Relaxed structures from a DFT study of these cases:
- MoCl5 adsorbed on a full inhibitor layer of iodoethane (bound by EtI + H* → C2H5* + HI; 4.5 per nm²) on amorphous Al2O3 with 7.2 OH per nm²
- the reaction O-H* + MoCl5 → O-MoCl4* + HCl at a full inhibitor layer of iodoethane (bound by EtI + H* → C2H5* + HI; 4.5 per nm²) on amorphous Al2O3 with 7.2 OH per nm²
- the reaction O-[C2H5]* + MoCl5 → O-MoCl4* + [C2H5]Cl at a full inhibitor layer of iodoethane (bound by EtI + H* → C2H5* + HI; 4.5 per nm²) on amorphous Al2O3 with 7.2 OH per nm²
- MoCl5 adsorbed on a full inhibitor layer of iodoethane (bound by EtI + H* → C2H5* + HI; 4.5 per nm²), less one molecule per cell, on amorphous Al2O3 with 7.2 OH per nm²
- the reaction MoCl5 → MoCl4* + Cl* at a full inhibitor layer of iodoethane (bound by EtI + H* → C2H5* + HI; 4.5 per nm²), less one molecule per cell, on amorphous Al2O3 with 7.2 OH per nm²
- the reaction O-H* + MoCl5 → O-MoCl4* + HCl at a full inhibitor layer of iodoethane (bound by EtI + H* → C2H5* + HI; 4.5 per nm²), less one molecule per cell, on amorphous Al2O3 with 7.2 OH per nm²
- the reaction O-[C2H5]* + MoCl5 → O-MoCl4* + [C2H5]Cl at a full inhibitor layer of iodoethane (bound by EtI + H* → C2H5* + HI; 4.5 per nm²), less one molecule per cell, on amorphous Al2O3 with 7.2 OH per nm²

They can include metastable forms and reference structures, such as a clean host or a free molecule. Learned potentials proposed many of the starting structures, and made any amorphous part.

A slab (Al36C10Cl5H34MoO61, net moment 1 μB), relaxed in r2SCAN+rVV10 with the first 52 atoms held:
147
Lattice="10.3634 0 0 -0.0736 10.699 0 0 0 30" pbc="T T F"
H 0.559 4.656 6
H 9.607 0.713 6.199
H 5.632 10.403 6.731
O 0.467 5.129 6.829
O 9.748 10.666 6.761
H 9.216 6.821 7.071
O 5.081 10.394 7.52
H 5.85 3.325 7.611
H 1.074 0.032 7.696
O 8.667 6.339 7.703
O 9.895 2.857 7.856
O 7.309 9.059 7.923
O 7.394 1.112 8.008
O 5.21 2.731 8.013
O 2.407 3.369 8.13
Al 9.449 4.684 8.081
Al 1.776 5.05 8.104
O 2.843 6.349 8.106
Al 8.641 10.293 8.097
O 1.708 0.529 8.281
Al 1.059 2.227 8.485
Al 5.694 1.061 8.626
O 7.882 4.029 8.639
O 9.609 8.793 8.656
Al 8.473 2.212 8.85
Al 5.698 9.097 8.78
Al 8.071 7.672 8.858
O 3.776 9.044 9.201
Al 3.864 3.176 9.336
O 0.419 4.942 9.326
O 9.387 0.712 9.424
Al 3.141 7.388 9.432
O 4.031 1.361 9.509
O 6.329 7.542 9.528
Al 2.936 10.63 9.5
O 5.972 10.427 9.972
Al 6.879 4.149 10.114
O 0.801 2.328 10.245
O 5.134 4.168 10.174
Al 10.305 8.272 10.16
O 1.593 7.613 10.329
O 9.011 7.104 10.36
O 7.605 2.534 10.503
O 2.728 4.054 10.619
Al 0.226 0.58 10.739
O 4.096 6.629 10.674
Al 0.954 4.024 10.781
O 1.936 10.629 10.955
O 7.274 5.504 11.122
Al 5.875 6.843 11.183
O 9.971 9.604 11.252
Al 4.009 4.947 11.604
Al 5.906 10.103 11.638
Al 8.889 5.938 11.709
O 10.055 4.575 11.943
Al 8.019 1.813 12.081
Al 1.977 7.277 12.089
O 9.735 1.31 12.214
O 6.407 8.429 12.188
O 4.411 10.497 12.503
O 6.908 0.535 12.579
O 2.468 5.656 12.551
O 5.229 5.968 12.622
O 4.544 3.546 12.702
O 0.253 7.43 12.679
Al 2.563 10.394 12.696
Al 10.111 9.137 12.902
O 2.703 8.549 13.084
O 7.645 3.128 13.162
O 2.358 1.401 13.322
O 8.627 5.931 13.541
O 0.848 10.265 13.577
Al 0.404 1.267 13.71
Al 6.021 3.342 13.721
Al 3.546 2.568 13.776
Al 9.712 4.358 13.818
Al 7.084 8.462 13.872
Al 5.404 0.207 14.036
O 8.836 8.687 14.017
O 0.454 2.994 14.117
Al 2.293 5.355 14.288
Al 5.127 6.13 14.328
O 5.121 1.902 14.433
H 1.362 3.284 14.48
Al 9.983 7.049 14.5
O 0.582 5.528 14.572
O 2.754 3.763 14.751
O 6.497 7.116 14.803
O 6.693 9.95 14.779
O 6.045 4.689 14.891
O 3.486 6.574 14.853
O 3.942 9.983 14.918
O 9.4 1.138 14.991
Al 2.861 8.336 14.969
Al 7.629 5.589 15.111
O 0.982 8.081 15.237
O 8.666 4.07 15.343
Al 8.237 10.518 15.551
O 8.842 6.692 15.92
H 0.58 8.725 15.854
H 4.009 9.986 15.894
Al 8.751 2.476 16.053
O 7.488 1.233 16.468
H 5.432 1.327 16.55
O 9.244 9.596 16.633
O 3.253 8.543 16.691
H 1.281 3.998 16.763
H 3.197 2.358 16.935
H 5.984 9.637 17.113
C 6.253 1.107 17.233
H 4.763 6.271 17.173
H 2.789 4.747 17.332
C 9.312 6.558 17.275
H 10.292 7.031 17.33
H 9.449 5.494 17.468
H 2.33 6.873 17.483
H 10.113 0.55 17.6
C 2.028 4 17.551
O 9.615 2.648 17.655
C 3.124 7.597 17.722
H 1.396 9.486 17.678
C 2.619 2.641 17.818
C 9.737 10.221 17.819
C 6.03 10.437 17.854
H 1.847 1.892 17.994
H 6.257 1.88 17.993
C 4.425 6.873 18.021
H 8.217 8.231 18.034
Cl 7.231 4.133 18.238
H 7.376 6.682 18.202
C 8.344 7.175 18.252
H 5.209 7.592 18.258
C 0.57 9.506 18.393
H 5.091 10.414 18.413
H 2.799 8.107 18.637
H 6.835 10.225 18.556
H 8.943 10.279 18.574
H 3.289 2.661 18.678
H 0.336 8.486 18.693
H 4.308 6.205 18.879
Cl 1.152 4.67 18.995
Mo 9.163 3.057 19.334
H 8.718 7.053 19.27
H 0.915 10.042 19.28
Cl 7.649 1.61 20.186
Cl 0.412 1.841 20.45
Cl 9.039 4.7 20.919

A slab (Al36C8Cl4H29MoO61, net moment 1 μB), relaxed in r2SCAN+rVV10 with the first 52 atoms held:
139
Lattice="10.3634 0 0 -0.0736 10.699 0 0 0 30" pbc="T T F"
H 0.559 4.656 6
H 9.607 0.713 6.199
H 5.632 10.403 6.731
O 0.467 5.129 6.829
O 9.748 10.666 6.761
H 9.216 6.821 7.071
O 5.081 10.394 7.52
H 5.85 3.325 7.611
H 1.074 0.032 7.696
O 8.667 6.339 7.703
O 9.895 2.857 7.856
O 7.309 9.059 7.923
O 7.394 1.112 8.008
O 5.21 2.731 8.013
O 2.407 3.369 8.13
Al 9.449 4.684 8.081
Al 1.776 5.05 8.104
O 2.843 6.349 8.106
Al 8.641 10.293 8.097
O 1.708 0.529 8.281
Al 1.059 2.227 8.485
Al 5.694 1.061 8.626
O 7.882 4.029 8.639
O 9.609 8.793 8.656
Al 8.473 2.212 8.85
Al 5.698 9.097 8.78
Al 8.071 7.672 8.858
O 3.776 9.044 9.201
Al 3.864 3.176 9.336
O 0.419 4.942 9.326
O 9.387 0.712 9.424
Al 3.141 7.388 9.432
O 4.031 1.361 9.509
O 6.329 7.542 9.528
Al 2.936 10.63 9.5
O 5.972 10.427 9.972
Al 6.879 4.149 10.114
O 0.801 2.328 10.245
O 5.134 4.168 10.174
Al 10.305 8.272 10.16
O 1.593 7.613 10.329
O 9.011 7.104 10.36
O 7.605 2.534 10.503
O 2.728 4.054 10.619
Al 0.226 0.58 10.739
O 4.096 6.629 10.674
Al 0.954 4.024 10.781
O 1.936 10.629 10.955
O 7.274 5.504 11.122
Al 5.875 6.843 11.183
O 9.971 9.604 11.252
Al 4.009 4.947 11.604
Al 5.888 10.106 11.634
Al 8.895 5.933 11.705
O 10.072 4.555 11.966
Al 8.005 1.804 12.089
Al 1.986 7.283 12.074
O 9.727 1.31 12.21
O 6.375 8.446 12.204
O 4.385 10.555 12.453
O 6.881 0.535 12.584
O 2.475 5.662 12.562
O 5.23 5.967 12.616
O 0.276 7.431 12.674
Al 2.557 10.402 12.706
O 4.485 3.586 12.779
Al 10.095 9.137 12.905
O 2.742 8.531 13.056
O 7.602 3.092 13.195
O 2.265 1.461 13.268
O 8.622 5.931 13.509
O 0.884 10.233 13.548
Al 0.371 1.216 13.725
Al 3.499 2.534 13.776
Al 5.992 3.344 13.778
Al 9.715 4.371 13.836
Al 7.076 8.521 13.895
Al 5.352 0.241 14.005
O 8.827 8.604 13.976
Al 2.259 5.429 14.294
Al 5.122 6.166 14.316
O 0.158 2.87 14.401
O 5.063 1.915 14.469
Al 9.952 7.062 14.476
O 0.561 5.529 14.565
O 2.6 3.747 14.732
O 6.489 7.144 14.786
O 6.585 9.99 14.806
O 3.791 10.096 14.792
H 1.69 3.358 14.89
O 6.008 4.721 14.907
O 3.487 6.589 14.88
Al 2.844 8.377 14.929
O 9.368 0.81 14.952
Al 7.612 5.631 15.063
O 0.995 8.044 15.208
O 8.615 4.16 15.35
Al 9.115 2.492 15.638
H 3.697 10.247 15.755
Al 7.951 10.681 15.754
O 8.843 6.709 15.91
H 0.776 8.537 16.012
O 7.592 1.669 16.329
O 3.111 8.765 16.628
H 6.02 2.881 16.88
Cl 2.553 1.55 16.952
O 8.285 9.609 17.039
O 10.083 2.55 17.238
H 9.724 5.397 17.241
H 0.512 10.322 17.222
H 5.352 0.482 17.261
C 9.173 6.339 17.255
C 6.699 2.166 17.35
H 4.711 6.683 17.37
H 7.243 5.437 17.639
H 9.818 7.104 17.683
Cl 2.38 4.659 17.766
C 3.116 8.065 17.841
H 0.363 8.655 17.826
H 2.337 7.288 17.852
C 5.929 1.043 18
C 7.892 6.227 18.047
H 7.352 7.173 18.011
C 0.129 9.7 18.035
H 7.307 2.699 18.089
C 4.472 7.445 18.117
H 5.246 8.215 18.074
C 9.002 9.897 18.216
Mo 1.075 2.866 18.271
H 6.591 0.348 18.518
H 8.893 0.232 18.553
H 2.868 8.769 18.646
H 5.217 1.452 18.718
H 0.68 9.962 18.937
H 8.633 9.242 19.017
H 8.095 5.957 19.083
H 4.498 6.972 19.102
Cl 10.319 4.204 19.809
Cl 1.613 1.514 20.023

A molecule (C2ClH5), relaxed in r2SCAN+rVV10:
8
C2ClH5
C 0.378 -0.67 0.22
C -0.267 0.664 -0.062
H 1.027 -0.97 -0.602
H -0.374 -1.444 0.366
H 0.981 -0.596 1.128
H -0.937 0.974 0.737
H 0.467 1.448 -0.234
Cl -1.275 0.595 -1.553

A slab (Al36C8Cl5H30MoO61, net moment 1 μB), relaxed in r2SCAN+rVV10 with the first 52 atoms held:
141
Lattice="10.3634 0 0 -0.0736 10.699 0 0 0 30" pbc="T T F"
H 0.559 4.656 6
H 9.607 0.713 6.199
H 5.632 10.403 6.731
O 0.467 5.129 6.829
O 9.748 10.666 6.761
H 9.216 6.821 7.071
O 5.081 10.394 7.52
H 5.85 3.325 7.611
H 1.074 0.032 7.696
O 8.667 6.339 7.703
O 9.895 2.857 7.856
O 7.309 9.059 7.923
O 7.394 1.112 8.008
O 5.21 2.731 8.013
O 2.407 3.369 8.13
Al 9.449 4.684 8.081
Al 1.776 5.05 8.104
O 2.843 6.349 8.106
Al 8.641 10.293 8.097
O 1.708 0.529 8.281
Al 1.059 2.227 8.485
Al 5.694 1.061 8.626
O 7.882 4.029 8.639
O 9.609 8.793 8.656
Al 8.473 2.212 8.85
Al 5.698 9.097 8.78
Al 8.071 7.672 8.858
O 3.776 9.044 9.201
Al 3.864 3.176 9.336
O 0.419 4.942 9.326
O 9.387 0.712 9.424
Al 3.141 7.388 9.432
O 4.031 1.361 9.509
O 6.329 7.542 9.528
Al 2.936 10.63 9.5
O 5.972 10.427 9.972
Al 6.879 4.149 10.114
O 0.801 2.328 10.245
O 5.134 4.168 10.174
Al 10.305 8.272 10.16
O 1.593 7.613 10.329
O 9.011 7.104 10.36
O 7.605 2.534 10.503
O 2.728 4.054 10.619
Al 0.226 0.58 10.739
O 4.096 6.629 10.674
Al 0.954 4.024 10.781
O 1.936 10.629 10.955
O 7.274 5.504 11.122
Al 5.875 6.843 11.183
O 9.971 9.604 11.252
Al 4.009 4.947 11.604
Al 5.888 10.118 11.643
Al 8.893 5.937 11.7
O 10.058 4.553 11.955
Al 8.01 1.815 12.088
Al 1.987 7.266 12.084
O 9.741 1.332 12.203
O 6.376 8.446 12.198
O 4.39 10.527 12.503
O 6.892 0.544 12.578
O 2.479 5.65 12.572
O 5.232 5.971 12.623
O 0.262 7.413 12.653
Al 2.554 10.395 12.691
O 4.506 3.561 12.754
Al 10.097 9.116 12.897
O 2.719 8.535 13.072
O 7.611 3.125 13.165
O 2.304 1.426 13.311
O 8.614 5.927 13.516
O 0.87 10.227 13.542
Al 0.395 1.214 13.699
Al 3.489 2.583 13.821
Al 5.996 3.328 13.766
Al 9.692 4.369 13.81
Al 7.068 8.508 13.882
O 8.822 8.587 13.964
Al 5.351 0.227 14.05
O 0.32 2.926 14.313
Al 2.276 5.356 14.316
Al 5.119 6.154 14.325
O 5.065 1.909 14.486
O 0.557 5.528 14.543
Al 9.949 7.044 14.458
H 1.246 3.249 14.661
O 2.649 3.745 14.798
O 6.501 7.133 14.803
O 6.631 9.991 14.798
O 9.386 0.942 14.901
O 6.023 4.708 14.908
O 3.482 6.585 14.881
Al 2.828 8.35 14.95
O 3.883 9.991 14.906
Al 7.622 5.597 15.069
O 0.946 8.064 15.2
O 8.643 4.11 15.32
Al 8.064 10.654 15.683
Al 9.148 2.499 15.859
H 0.653 8.657 15.908
H 3.868 10.088 15.877
O 8.849 6.685 15.955
H 1.598 0.813 16.206
O 7.637 1.543 16.434
O 3.035 8.641 16.691
H 8.453 8.599 16.712
O 8.674 9.528 16.826
H 4.992 1.173 17.005
H 2.38 2.195 16.997
H 10.062 5.378 17.032
C 1.8 1.287 17.176
O 10.163 2.655 17.234
C 9.415 6.239 17.215
H 2.099 6.917 17.36
Cl 4.274 4.418 17.564
H 10.017 7.06 17.611
C 6.944 1.785 17.672
H 6.671 2.843 17.692
C 2.653 7.793 17.739
H 5.895 10.556 17.715
H 2.399 0.578 17.753
C 5.712 0.919 17.786
H 7.694 5.06 17.776
C 0.502 1.629 17.892
H 10.25 0.721 17.989
C 8.302 5.884 18.171
H 3.553 7.39 18.23
H 0.912 8.954 18.305
H 7.652 6.741 18.365
H 7.637 1.6 18.498
H 5.236 1.079 18.755
C 1.807 8.524 18.765
H 0.731 1.966 18.911
H 8.713 5.539 19.12
H 2.376 9.343 19.212
Cl 1.517 4.735 19.294
H 1.494 7.848 19.564
Mo 3.739 4.305 19.705
Cl 5.934 3.865 20.314
Cl 3.148 2.335 20.601
Cl 3.809 6.111 21.034

A slab (Al36C8Cl5H30MoO61, net moment 1 μB), relaxed in r2SCAN+rVV10 with the first 52 atoms held:
141
Lattice="10.3634 0 0 -0.0736 10.699 0 0 0 30" pbc="T T F"
H 0.559 4.656 6
H 9.607 0.713 6.199
H 5.632 10.403 6.731
O 0.467 5.129 6.829
O 9.748 10.666 6.761
H 9.216 6.821 7.071
O 5.081 10.394 7.52
H 5.85 3.325 7.611
H 1.074 0.032 7.696
O 8.667 6.339 7.703
O 9.895 2.857 7.856
O 7.309 9.059 7.923
O 7.394 1.112 8.008
O 5.21 2.731 8.013
O 2.407 3.369 8.13
Al 9.449 4.684 8.081
Al 1.776 5.05 8.104
O 2.843 6.349 8.106
Al 8.641 10.293 8.097
O 1.708 0.529 8.281
Al 1.059 2.227 8.485
Al 5.694 1.061 8.626
O 7.882 4.029 8.639
O 9.609 8.793 8.656
Al 8.473 2.212 8.85
Al 5.698 9.097 8.78
Al 8.071 7.672 8.858
O 3.776 9.044 9.201
Al 3.864 3.176 9.336
O 0.419 4.942 9.326
O 9.387 0.712 9.424
Al 3.141 7.388 9.432
O 4.031 1.361 9.509
O 6.329 7.542 9.528
Al 2.936 10.63 9.5
O 5.972 10.427 9.972
Al 6.879 4.149 10.114
O 0.801 2.328 10.245
O 5.134 4.168 10.174
Al 10.305 8.272 10.16
O 1.593 7.613 10.329
O 9.011 7.104 10.36
O 7.605 2.534 10.503
O 2.728 4.054 10.619
Al 0.226 0.58 10.739
O 4.096 6.629 10.674
Al 0.954 4.024 10.781
O 1.936 10.629 10.955
O 7.274 5.504 11.122
Al 5.875 6.843 11.183
O 9.971 9.604 11.252
Al 4.009 4.947 11.604
Al 5.89 10.116 11.641
Al 8.888 5.935 11.701
O 10.059 4.557 11.956
Al 8.009 1.818 12.09
Al 1.99 7.269 12.083
O 9.737 1.328 12.205
O 6.38 8.447 12.198
O 4.389 10.526 12.495
O 6.885 0.551 12.577
O 2.474 5.648 12.564
O 5.238 5.967 12.618
O 0.276 7.432 12.676
Al 2.553 10.395 12.698
O 4.503 3.566 12.763
Al 10.087 9.13 12.9
O 2.731 8.53 13.069
O 7.611 3.125 13.17
O 2.299 1.43 13.31
O 8.62 5.94 13.514
O 0.873 10.227 13.537
Al 0.387 1.208 13.705
Al 3.482 2.586 13.823
Al 5.997 3.329 13.774
Al 9.697 4.382 13.812
Al 7.068 8.517 13.886
Al 5.34 0.239 14.037
O 8.821 8.598 13.972
O 0.305 2.923 14.321
Al 2.278 5.355 14.308
Al 5.132 6.142 14.321
O 5.057 1.912 14.495
O 0.561 5.531 14.547
Al 9.966 7.059 14.465
H 1.244 3.249 14.662
O 2.624 3.739 14.794
O 6.501 7.137 14.8
O 6.602 9.999 14.792
O 9.381 0.927 14.912
O 6.036 4.708 14.911
O 3.499 6.572 14.86
Al 2.833 8.327 14.936
O 3.822 10.023 14.884
Al 7.629 5.61 15.07
O 0.982 8.065 15.214
O 8.656 4.134 15.324
Al 8.017 10.689 15.702
Al 9.169 2.515 15.835
H 3.692 10.237 15.822
O 8.857 6.714 15.948
H 0.84 8.352 16.126
H 1.523 0.706 16.19
O 7.619 1.613 16.387
O 2.982 8.503 16.709
H 8.386 8.624 16.7
O 8.511 9.558 16.89
H 2.408 1.986 17.048
H 5.031 8.656 17.027
H 5.148 0.69 17.129
H 6.215 2.918 17.124
H 9.953 5.398 17.132
C 1.737 1.131 17.178
O 10.196 2.642 17.208
C 9.337 6.292 17.249
H 4.319 7.089 17.402
C 6.781 2.05 17.472
C 4.128 8.177 17.451
Cl 2.323 5.184 17.747
H 7.54 5.198 17.729
H 9.948 7.102 17.659
H 2.247 0.353 17.754
H 10.136 0.692 17.933
C 5.851 0.952 17.924
C 0.448 1.559 17.866
C 8.148 6.016 18.137
H 6.408 0.059 18.216
H 7.515 6.899 18.246
H 7.433 2.368 18.292
H 5.268 1.294 18.781
H 0.668 1.861 18.897
C 3.964 8.589 18.899
H 3.863 9.673 18.985
H 8.475 5.695 19.127
H 3.062 8.136 19.316
Cl 5.055 4.715 19.369
H 4.82 8.271 19.497
Mo 2.775 4.531 19.811
Cl 0.526 4.349 20.296
Cl 3.076 2.382 20.364
Cl 3.009 5.989 21.488

A slab (Al36C8H30O61), relaxed in r2SCAN+rVV10 with the first 52 atoms held:
135
Lattice="10.3634 0 0 -0.0736 10.699 0 0 0 27.5" pbc="T T F"
H 0.559 4.656 6
H 9.607 0.713 6.199
H 5.632 10.403 6.731
O 0.467 5.129 6.829
O 9.748 10.666 6.761
H 9.216 6.821 7.071
O 5.081 10.394 7.52
H 5.85 3.325 7.611
H 1.074 0.032 7.696
O 8.667 6.339 7.703
O 9.895 2.857 7.856
O 7.309 9.059 7.923
O 7.394 1.112 8.008
O 5.21 2.731 8.013
O 2.407 3.369 8.13
Al 9.449 4.684 8.081
Al 1.776 5.05 8.104
O 2.843 6.349 8.106
Al 8.641 10.293 8.097
O 1.708 0.529 8.281
Al 1.059 2.227 8.485
Al 5.694 1.061 8.626
O 7.882 4.029 8.639
O 9.609 8.793 8.656
Al 8.473 2.212 8.85
Al 5.698 9.097 8.78
Al 8.071 7.672 8.858
O 3.776 9.044 9.201
Al 3.864 3.176 9.336
O 0.419 4.942 9.326
O 9.387 0.712 9.424
Al 3.141 7.388 9.432
O 4.031 1.361 9.509
O 6.329 7.542 9.528
Al 2.936 10.63 9.5
O 5.972 10.427 9.972
Al 6.879 4.149 10.114
O 0.801 2.328 10.245
O 5.134 4.168 10.174
Al 10.305 8.272 10.16
O 1.593 7.613 10.329
O 9.011 7.104 10.36
O 7.605 2.534 10.503
O 2.728 4.054 10.619
Al 0.226 0.58 10.739
O 4.096 6.629 10.674
Al 0.954 4.024 10.781
O 1.936 10.629 10.955
O 7.274 5.504 11.122
Al 5.875 6.843 11.183
O 9.971 9.604 11.252
Al 4.009 4.947 11.604
Al 5.886 10.115 11.645
Al 8.893 5.935 11.701
O 10.063 4.55 11.963
Al 8.006 1.814 12.091
Al 1.982 7.268 12.082
O 9.741 1.34 12.197
O 6.374 8.446 12.205
O 4.386 10.526 12.507
O 6.89 0.539 12.586
O 2.475 5.651 12.565
O 5.23 5.966 12.619
O 0.259 7.418 12.654
Al 2.547 10.396 12.689
O 4.504 3.562 12.759
Al 10.092 9.122 12.899
O 2.718 8.536 13.068
O 7.604 3.122 13.168
O 2.295 1.43 13.309
O 8.615 5.932 13.51
O 0.866 10.232 13.542
Al 0.381 1.216 13.698
Al 3.487 2.579 13.816
Al 5.994 3.322 13.776
Al 9.7 4.377 13.82
Al 7.07 8.504 13.894
O 8.821 8.606 13.972
Al 5.348 0.221 14.054
Al 2.275 5.359 14.306
Al 5.116 6.142 14.322
O 0.315 2.919 14.365
O 5.054 1.902 14.49
O 0.562 5.533 14.546
Al 9.944 7.052 14.461
H 1.275 3.255 14.657
O 2.626 3.739 14.783
O 6.486 7.128 14.794
O 6.624 9.983 14.817
O 9.349 0.945 14.865
O 6.021 4.702 14.913
O 3.481 6.579 14.874
Al 2.83 8.341 14.941
O 3.882 9.98 14.911
Al 7.617 5.603 15.061
O 0.951 8.065 15.191
O 8.649 4.126 15.32
Al 8.031 10.693 15.683
Al 9.131 2.501 15.833
O 8.838 6.695 15.909
H 0.674 8.639 15.918
H 3.889 10.045 15.885
H 1.892 1.399 16.256
O 7.559 1.619 16.339
O 3.029 8.611 16.689
O 8.629 9.649 16.919
H 5.019 0.857 17.019
H 1.251 3.708 17.052
C 9.276 6.461 17.25
C 1.934 1.688 17.312
O 9.994 2.44 17.319
H 6.318 2.917 17.324
H 9.951 5.598 17.263
H 2.024 6.934 17.379
H 2.958 2.004 17.527
C 6.801 1.953 17.511
C 0.952 2.809 17.612
H 9.819 7.348 17.584
H 9.103 10.106 17.618
C 2.786 7.666 17.697
C 5.766 0.894 17.813
H 7.529 5.324 17.812
H 1.709 0.799 17.906
H 3.7 7.089 17.901
H 6.153 10.608 17.922
C 8.071 6.224 18.13
H 7.399 7.083 18.086
H 7.502 2.07 18.344
H 5.248 1.13 18.744
H 1.018 3.066 18.678
H 1.394 8.9 18.793
C 2.324 8.352 18.968
H 8.372 6.061 19.166
H 3.077 9.068 19.303
H 2.152 7.629 19.768

A slab (Al36C8H30O61), relaxed in r2SCAN+rVV10 with the first 52 atoms held:
135
Lattice="10.3634 0 0 -0.0736 10.699 0 0 0 27.5" pbc="T T F"
H 0.559 4.656 6
H 9.607 0.713 6.199
H 5.632 10.403 6.731
O 0.467 5.129 6.829
O 9.748 10.666 6.761
H 9.216 6.821 7.071
O 5.081 10.394 7.52
H 5.85 3.325 7.611
H 1.074 0.032 7.696
O 8.667 6.339 7.703
O 9.895 2.857 7.856
O 7.309 9.059 7.923
O 7.394 1.112 8.008
O 5.21 2.731 8.013
O 2.407 3.369 8.13
Al 9.449 4.684 8.081
Al 1.776 5.05 8.104
O 2.843 6.349 8.106
Al 8.641 10.293 8.097
O 1.708 0.529 8.281
Al 1.059 2.227 8.485
Al 5.694 1.061 8.626
O 7.882 4.029 8.639
O 9.609 8.793 8.656
Al 8.473 2.212 8.85
Al 5.698 9.097 8.78
Al 8.071 7.672 8.858
O 3.776 9.044 9.201
Al 3.864 3.176 9.336
O 0.419 4.942 9.326
O 9.387 0.712 9.424
Al 3.141 7.388 9.432
O 4.031 1.361 9.509
O 6.329 7.542 9.528
Al 2.936 10.63 9.5
O 5.972 10.427 9.972
Al 6.879 4.149 10.114
O 0.801 2.328 10.245
O 5.134 4.168 10.174
Al 10.305 8.272 10.16
O 1.593 7.613 10.329
O 9.011 7.104 10.36
O 7.605 2.534 10.503
O 2.728 4.054 10.619
Al 0.226 0.58 10.739
O 4.096 6.629 10.674
Al 0.954 4.024 10.781
O 1.936 10.629 10.955
O 7.274 5.504 11.122
Al 5.875 6.843 11.183
O 9.971 9.604 11.252
Al 4.009 4.947 11.604
Al 5.886 10.118 11.642
Al 8.892 5.936 11.7
O 10.059 4.554 11.955
Al 8.007 1.816 12.09
Al 1.989 7.266 12.082
O 9.739 1.329 12.206
O 6.376 8.448 12.2
O 4.388 10.531 12.498
O 6.888 0.545 12.581
O 2.477 5.648 12.569
O 5.235 5.969 12.621
O 0.268 7.419 12.657
Al 2.553 10.396 12.692
O 4.501 3.565 12.764
Al 10.095 9.121 12.897
O 2.725 8.533 13.067
O 7.606 3.124 13.167
O 2.302 1.427 13.314
O 8.619 5.933 13.513
O 0.872 10.227 13.541
Al 0.394 1.212 13.703
Al 3.486 2.582 13.83
Al 5.995 3.33 13.772
Al 9.701 4.377 13.81
Al 7.07 8.515 13.886
Al 5.349 0.233 14.044
O 8.824 8.591 13.967
O 0.316 2.926 14.32
Al 2.279 5.352 14.314
Al 5.126 6.15 14.325
O 5.065 1.911 14.495
O 0.562 5.533 14.542
Al 9.957 7.051 14.456
H 1.255 3.251 14.663
O 2.631 3.738 14.801
O 6.505 7.135 14.801
O 6.625 9.998 14.8
O 9.392 0.937 14.914
O 6.03 4.71 14.914
O 3.487 6.577 14.871
Al 2.84 8.342 14.94
O 3.87 10 14.895
Al 7.628 5.603 15.064
O 0.962 8.062 15.205
O 8.653 4.124 15.318
Al 8.046 10.676 15.695
Al 9.171 2.513 15.847
H 0.691 8.63 15.94
H 3.863 10.073 15.869
O 8.857 6.696 15.952
H 1.481 0.709 16.259
O 7.632 1.586 16.408
O 3.075 8.613 16.681
H 8.426 8.612 16.698
O 8.623 9.542 16.847
H 2.396 2.026 17.024
H 10.072 5.403 17.042
H 5.15 0.651 17.112
C 1.731 1.181 17.217
O 10.174 2.676 17.23
H 6.24 2.858 17.218
C 9.422 6.264 17.214
H 4.801 6.678 17.416
H 2.309 6.811 17.362
C 6.804 1.968 17.517
H 10.018 7.093 17.607
C 2.908 7.671 17.706
H 2.263 0.429 17.807
H 7.705 5.084 17.771
C 5.866 0.853 17.911
C 0.471 1.649 17.931
H 10.17 0.785 18.091
H 6.347 10.637 18.135
C 8.303 5.914 18.166
C 4.248 7.173 18.219
H 7.463 2.237 18.349
H 7.648 6.77 18.342
H 2.348 8.13 18.533
H 4.85 8.012 18.576
H 5.296 1.136 18.798
H 0.743 2.03 18.924
H 4.119 6.461 19.038
H 8.709 5.581 19.122
